Relaxed structures from a DFT study of CO2 adsorbed on hydroxylated monoclinic ZrO2(-111), with 4.5 bridging OH per nm²

They can include metastable forms and reference structures, such as a clean host or a free molecule. Learned potentials proposed many of the starting structures, and made any amorphous part.

A slab (CH12O80Zr36), relaxed in r2SCAN+rVV10 with the first 45 atoms held:
129
Lattice="11.9703 0 0 -4.9808 11.1149 0 0 0 27" pbc="T T F"
H 0.136 2.003 5.001
H 6.455 5.707 5.001
H 0.808 9.414 5
H 7.439 2.711 5.131
H 1.79 6.416 5.131
H -3.862 10.115 5.135
O -0.314 2.757 5.399
O 6.005 6.461 5.4
O 0.357 10.167 5.4
O 7.946 3.331 5.665
O 2.297 7.037 5.664
O -3.355 10.739 5.665
O 10.665 0.424 6.316
O 5.014 4.129 6.315
O -0.636 7.834 6.316
O 4.149 0.677 6.63
O 8.146 0.699 6.563
Zr 9.684 2.355 6.648
O -1.501 4.382 6.631
O 2.496 4.404 6.561
Zr 4.033 6.059 6.648
O -3.155 8.109 6.562
O 4.819 8.087 6.63
Zr -1.617 9.764 6.647
Zr 3.741 2.632 7.046
Zr -1.91 6.337 7.046
Zr 4.411 10.042 7.046
Zr 6.226 0.108 7.101
Zr 0.575 3.813 7.1
Zr 6.894 7.518 7.101
O 1.75 2.014 7.175
O 8.07 5.719 7.178
O 2.42 9.424 7.178
Zr 0.501 0.4 7.405
Zr 6.821 4.106 7.405
Zr 1.17 7.811 7.405
O 5.89 2.14 7.743
O 0.24 5.845 7.743
O 6.559 9.55 7.743
O -0.659 2.231 8.026
O 5.661 5.936 8.027
O 0.011 9.641 8.027
O 8.57 3.07 8.241
O 2.919 6.775 8.241
O -2.731 10.48 8.24
O 3.789 3.008 8.974
O -1.862 6.696 8.995
O 4.472 10.427 8.993
O 6.687 0.182 9.316
O 1.018 3.905 9.306
O 7.357 7.59 9.331
O 0.24 0.312 9.546
O 6.572 4.025 9.541
O 0.913 7.727 9.543
Zr 5.561 2.026 9.836
Zr -0.094 5.738 9.843
Zr 6.227 9.442 9.863
O 4.25 0.467 10.043
O 4.922 7.874 10.027
O -1.409 4.168 10.066
Zr -0.273 2.336 10.162
Zr 6.04 6.036 10.174
Zr 0.394 9.744 10.165
Zr 8.617 3.539 10.288
Zr 2.97 7.27 10.257
Zr -2.681 10.956 10.251
O 4.08 5.453 10.39
O -1.571 9.126 10.389
O 9.757 1.729 10.457
Zr 8.446 0.148 10.601
Zr 2.772 3.884 10.558
Zr -2.878 7.56 10.596
O 1.785 1.874 10.86
O 8.103 5.544 10.931
O 2.462 9.29 10.896
O 7.301 1.988 11.073
O 1.643 5.71 11.105
O -3.995 9.397 11.116
O 4.56 2.994 11.379
O -1.096 6.611 11.451
O 5.225 10.283 11.467
O -0.194 2.849 12.19
O 6.086 6.478 12.208
O 0.412 10.121 12.181
O 3.321 7.345 12.396
O -2.322 11.062 12.384
O 8.914 3.617 12.554
O 8.157 0.055 12.712
O 2.453 3.753 12.651
O -3.217 7.442 12.7
Zr 1.544 1.756 13.006
Zr 2.163 9.199 13.037
Zr 7.821 5.469 13.077
O 0.258 0.159 13.28
Zr 4.53 3.245 13.334
Zr 2.152 5.803 13.321
Zr -3.545 9.485 13.329
O 5.643 1.417 13.354
Zr 7.576 2.015 13.352
Zr -1.067 7.005 13.385
O 0.947 7.603 13.372
O 6.558 3.853 13.524
Zr 5.286 10.55 13.469
Zr -1.182 3.723 13.756
O 4.17 5.216 13.784
O 0.189 5.25 13.783
Zr 4.954 7.217 13.801
O -1.477 8.934 13.779
O 6.483 8.854 13.775
Zr -0.701 10.95 13.765
O 9.882 1.616 13.852
O 3.301 1.766 14.143
O -2.323 5.474 14.143
O 3.975 9.11 14.12
O 0.566 2.688 14.636
O 1.097 10.152 14.725
O 6.678 6.305 14.787
O -2.659 10.532 15.02
O 3.037 6.809 15.054
H 1.621 10.873 15.132
C 10.136 1.574 15.186
O 7.468 1.514 15.304
H 6.481 5.581 15.391
H 1.856 0.139 15.456
H 2.602 7.571 15.455
H 0.641 2.549 15.582
O 10.347 0.445 15.658
O 10.164 2.731 15.714
H 7.959 1.679 16.11

A slab (CH12O80Zr36), relaxed in r2SCAN+rVV10 with the first 45 atoms held:
129
Lattice="11.9703 0 0 -4.9808 11.1149 0 0 0 27" pbc="T T F"
H 0.136 2.003 5.001
H 6.455 5.707 5.001
H 0.808 9.414 5
H 7.439 2.711 5.131
H 1.79 6.416 5.131
H -3.862 10.115 5.135
O -0.314 2.757 5.399
O 6.005 6.461 5.4
O 0.357 10.167 5.4
O 7.946 3.331 5.665
O 2.297 7.037 5.664
O -3.355 10.739 5.665
O 10.665 0.424 6.316
O 5.014 4.129 6.315
O -0.636 7.834 6.316
O 4.149 0.677 6.63
O 8.146 0.699 6.563
Zr 9.684 2.355 6.648
O -1.501 4.382 6.631
O 2.496 4.404 6.561
Zr 4.033 6.059 6.648
O -3.155 8.109 6.562
O 4.819 8.087 6.63
Zr -1.617 9.764 6.647
Zr 3.741 2.632 7.046
Zr -1.91 6.337 7.046
Zr 4.411 10.042 7.046
Zr 6.226 0.108 7.101
Zr 0.575 3.813 7.1
Zr 6.894 7.518 7.101
O 1.75 2.014 7.175
O 8.07 5.719 7.178
O 2.42 9.424 7.178
Zr 0.501 0.4 7.405
Zr 6.821 4.106 7.405
Zr 1.17 7.811 7.405
O 5.89 2.14 7.743
O 0.24 5.845 7.743
O 6.559 9.55 7.743
O -0.659 2.231 8.026
O 5.661 5.936 8.027
O 0.011 9.641 8.027
O 8.57 3.07 8.241
O 2.919 6.775 8.241
O -2.731 10.48 8.24
O 3.79 3.011 8.973
O -1.862 6.698 8.994
O 4.473 10.428 8.995
O 6.688 0.181 9.316
O 1.018 3.905 9.305
O 7.357 7.59 9.332
O 0.239 0.312 9.545
O 6.571 4.025 9.542
O 0.913 7.728 9.544
Zr 5.561 2.026 9.836
Zr -0.094 5.737 9.842
Zr 6.227 9.442 9.863
O 4.251 0.466 10.037
O 4.923 7.872 10.026
O -1.41 4.168 10.061
Zr -0.273 2.336 10.163
Zr 6.039 6.035 10.177
Zr 0.394 9.745 10.165
Zr -2.68 10.958 10.248
Zr 8.618 3.538 10.287
Zr 2.97 7.271 10.257
O 4.082 5.452 10.392
O -1.571 9.126 10.392
O 9.759 1.727 10.46
Zr 8.447 0.146 10.603
Zr 2.772 3.884 10.556
Zr -2.878 7.561 10.594
O 1.784 1.875 10.857
O 8.103 5.543 10.931
O 2.463 9.291 10.895
O 7.305 1.986 11.068
O 1.642 5.711 11.103
O -3.995 9.4 11.115
O 4.549 2.982 11.378
O -1.099 6.608 11.449
O 5.225 10.274 11.474
O -0.192 2.858 12.191
O 6.082 6.479 12.215
O 0.415 10.125 12.182
O 3.319 7.348 12.393
O -2.312 11.069 12.381
O 8.932 3.618 12.557
O 2.451 3.756 12.65
O 8.158 0.056 12.717
O -3.216 7.448 12.699
Zr 1.549 1.763 13.003
Zr 2.168 9.198 13.035
Zr 7.821 5.46 13.074
O 0.259 0.166 13.257
Zr 7.578 2.019 13.347
Zr 4.531 3.252 13.333
Zr 2.148 5.807 13.315
Zr -3.538 9.495 13.317
O 5.644 1.419 13.359
O 6.551 3.856 13.442
Zr -1.069 7.009 13.382
O 0.944 7.607 13.362
Zr 5.294 10.553 13.476
Zr -1.182 3.725 13.758
O 4.168 5.225 13.767
O 0.183 5.256 13.784
Zr 4.955 7.205 13.812
O -1.477 8.938 13.787
O 6.505 8.873 13.835
Zr -0.697 10.956 13.765
O 9.886 1.614 13.855
O 3.302 1.769 14.145
O 3.987 9.099 14.114
O -2.331 5.487 14.155
O 0.568 2.688 14.635
O 1.103 10.149 14.728
O 6.691 6.286 14.783
O 3.025 6.808 15.05
O -2.669 10.536 15.019
H 1.625 10.861 15.148
C 10.14 1.572 15.189
O 7.478 1.565 15.303
H 1.845 0.145 15.449
H 7.193 6.834 15.393
H 2.588 7.567 15.452
H 0.656 2.564 15.582
O 10.357 0.442 15.658
O 10.17 2.728 15.718
H 7.918 1.819 16.116

A slab (CH12O80Zr36), relaxed in r2SCAN+rVV10 with the first 45 atoms held:
129
Lattice="11.9703 0 0 -4.9808 11.1149 0 0 0 27" pbc="T T F"
H 0.136 2.003 5.001
H 6.455 5.707 5.001
H 0.808 9.414 5
H 7.439 2.711 5.131
H 1.79 6.416 5.131
H -3.862 10.115 5.135
O -0.314 2.757 5.399
O 6.005 6.461 5.4
O 0.357 10.167 5.4
O 7.946 3.331 5.665
O 2.297 7.037 5.664
O -3.355 10.739 5.665
O 10.665 0.424 6.316
O 5.014 4.129 6.315
O -0.636 7.834 6.316
O 4.149 0.677 6.63
O 8.146 0.699 6.563
Zr 9.684 2.355 6.648
O -1.501 4.382 6.631
O 2.496 4.404 6.561
Zr 4.033 6.059 6.648
O -3.155 8.109 6.562
O 4.819 8.087 6.63
Zr -1.617 9.764 6.647
Zr 3.741 2.632 7.046
Zr -1.91 6.337 7.046
Zr 4.411 10.042 7.046
Zr 6.226 0.108 7.101
Zr 0.575 3.813 7.1
Zr 6.894 7.518 7.101
O 1.75 2.014 7.175
O 8.07 5.719 7.178
O 2.42 9.424 7.178
Zr 0.501 0.4 7.405
Zr 6.821 4.106 7.405
Zr 1.17 7.811 7.405
O 5.89 2.14 7.743
O 0.24 5.845 7.743
O 6.559 9.55 7.743
O -0.659 2.231 8.026
O 5.661 5.936 8.027
O 0.011 9.641 8.027
O 8.57 3.07 8.241
O 2.919 6.775 8.241
O -2.731 10.48 8.24
O 3.797 3.014 8.987
O -1.854 6.718 8.987
O 4.466 10.424 8.988
O 6.686 0.197 9.318
O 1.034 3.9 9.316
O 7.355 7.605 9.318
O 0.241 0.316 9.545
O 6.562 4.019 9.546
O 0.911 7.726 9.546
Zr 5.562 2.031 9.845
Zr -0.089 5.736 9.843
Zr 6.231 9.441 9.843
O 4.246 0.465 10.01
O -1.405 4.168 10.014
O 4.916 7.874 10.011
Zr -0.284 2.34 10.17
Zr 6.036 6.045 10.171
Zr 0.386 9.751 10.171
Zr 8.619 3.554 10.265
Zr 2.968 7.263 10.263
Zr -2.681 10.968 10.262
O 9.742 1.725 10.422
O 4.091 5.432 10.42
O -1.559 9.137 10.42
Zr 8.423 0.16 10.586
Zr 2.773 3.865 10.583
Zr -2.877 7.571 10.584
O 1.775 1.877 10.884
O 8.098 5.577 10.886
O 2.446 9.287 10.886
O 7.3 1.994 11.117
O 1.651 5.699 11.11
O -3.999 9.406 11.11
O 4.537 2.883 11.438
O -1.112 6.587 11.438
O 5.21 10.292 11.438
O -0.229 2.834 12.2
O 6.095 6.541 12.196
O 0.445 10.249 12.195
O 8.997 3.651 12.402
O 3.347 7.364 12.394
O -2.303 11.074 12.395
O 8.105 0.055 12.691
O 2.445 3.755 12.688
O -3.207 7.461 12.687
Zr 1.53 1.781 13.025
Zr 7.848 5.485 13.022
Zr 2.195 9.194 13.028
O 0.268 0.18 13.247
O 0.94 7.587 13.244
Zr 7.76 2.081 13.341
O 6.59 3.883 13.258
Zr 2.116 5.791 13.326
Zr -3.534 9.498 13.325
Zr 4.599 3.262 13.376
Zr -1.048 6.971 13.374
Zr 5.271 10.671 13.375
O 9.838 1.514 13.845
Zr -1.341 3.549 13.787
O 4.189 5.222 13.798
Zr 4.969 7.246 13.787
O -1.463 8.928 13.792
Zr -0.676 10.953 13.79
O 5.835 1.496 13.85
O 0.193 5.2 13.866
O 6.514 8.908 13.871
O 3.324 1.767 14.12
O -2.322 5.474 14.109
O 3.999 9.171 14.111
O 0.395 2.562 14.761
O 6.718 6.27 14.763
O 1.057 9.969 14.753
O 8.648 3.184 15.038
O 2.997 6.849 15.029
O -2.652 10.551 15.028
H 0.903 3.163 15.317
H 7.226 6.905 15.279
H 1.583 10.558 15.305
H 1.876 0.186 15.432
H 8.204 3.953 15.414
H 2.544 7.6 15.429
O 8.061 0.592 16.179
C 8.988 1.112 16.659
O 9.911 1.565 17.187

A slab (H12O78Zr36), relaxed in r2SCAN+rVV10 with the first 45 atoms held:
126
Lattice="11.9703 0 0 -4.9808 11.1149 0 0 0 27" pbc="T T F"
H 0.136 2.003 5.001
H 6.455 5.707 5.001
H 0.808 9.414 5
H 7.439 2.711 5.131
H 1.79 6.416 5.131
H -3.862 10.115 5.135
O -0.314 2.757 5.399
O 6.005 6.461 5.4
O 0.357 10.167 5.4
O 7.946 3.331 5.665
O 2.297 7.037 5.664
O -3.355 10.739 5.665
O 10.665 0.424 6.316
O 5.014 4.129 6.315
O -0.636 7.834 6.316
O 4.149 0.677 6.63
O 8.146 0.699 6.563
Zr 9.684 2.355 6.648
O -1.501 4.382 6.631
O 2.496 4.404 6.561
Zr 4.033 6.059 6.648
O -3.155 8.109 6.562
O 4.819 8.087 6.63
Zr -1.617 9.764 6.647
Zr 3.741 2.632 7.046
Zr -1.91 6.337 7.046
Zr 4.411 10.042 7.046
Zr 6.226 0.108 7.101
Zr 0.575 3.813 7.1
Zr 6.894 7.518 7.101
O 1.75 2.014 7.175
O 8.07 5.719 7.178
O 2.42 9.424 7.178
Zr 0.501 0.4 7.405
Zr 6.821 4.106 7.405
Zr 1.17 7.811 7.405
O 5.89 2.14 7.743
O 0.24 5.845 7.743
O 6.559 9.55 7.743
O -0.659 2.231 8.026
O 5.661 5.936 8.027
O 0.011 9.641 8.027
O 8.57 3.07 8.241
O 2.919 6.775 8.241
O -2.731 10.48 8.24
O 3.786 3.012 8.98
O -1.862 6.698 9.002
O 4.475 10.427 8.988
O 6.676 0.179 9.302
O 1.027 3.905 9.309
O 7.36 7.594 9.335
O 0.245 0.307 9.542
O 6.567 4.03 9.54
O 0.911 7.723 9.547
Zr 5.558 2.029 9.84
Zr -0.097 5.734 9.85
Zr 6.23 9.441 9.86
O 4.249 0.465 10.05
O 4.921 7.883 10.028
Zr -0.268 2.327 10.125
O -1.407 4.165 10.05
Zr 6.04 6.041 10.176
Zr 0.391 9.74 10.169
Zr 8.609 3.539 10.286
Zr 2.967 7.275 10.26
Zr -2.676 10.95 10.259
O 9.759 1.73 10.438
O 4.081 5.456 10.399
O -1.572 9.12 10.4
Zr 8.423 0.166 10.569
Zr 2.778 3.882 10.576
Zr -2.877 7.551 10.616
O 1.792 1.868 10.868
O 8.097 5.548 10.933
O 2.457 9.298 10.887
O 7.292 1.985 11.055
O 1.649 5.709 11.117
O -3.998 9.393 11.131
O 4.567 2.991 11.402
O -1.1 6.588 11.473
O 5.229 10.328 11.454
O -0.182 2.848 12.143
O 6.09 6.501 12.205
O 0.414 10.13 12.187
O 3.331 7.382 12.399
O -2.321 11.061 12.398
O 8.904 3.597 12.489
O 8.139 0.071 12.667
O 2.444 3.745 12.677
O -3.22 7.423 12.73
Zr 1.563 1.76 13.017
Zr 2.166 9.205 13.045
Zr 7.82 5.459 13.081
O 0.247 0.207 13.275
Zr 2.149 5.807 13.329
Zr -3.558 9.482 13.343
O 5.665 1.417 13.448
Zr 7.665 1.991 13.417
Zr 4.567 3.245 13.36
Zr -1.059 6.946 13.419
O 0.943 7.586 13.357
Zr 5.247 10.731 13.398
O 6.599 3.842 13.585
Zr -1.232 3.546 13.659
O 0.217 5.185 13.842
O 4.176 5.231 13.78
Zr 4.968 7.293 13.783
O -1.478 8.898 13.801
O 6.467 8.933 13.789
Zr -0.689 10.941 13.779
O 9.809 1.664 14.008
O -2.319 5.368 14.136
O 3.989 9.223 14.112
O 3.293 1.784 14.161
O 0.429 2.58 14.735
O 1.1 10.125 14.735
O 6.672 6.339 14.778
O 3.07 6.875 15.041
O -2.667 10.545 15.019
H 1.62 10.864 15.13
H 0.955 3.21 15.238
H 6.426 5.6 15.346
H 1.869 0.18 15.431
O 7.47 1.39 15.363
H 2.63 7.63 15.45
H 8.294 1.339 15.855
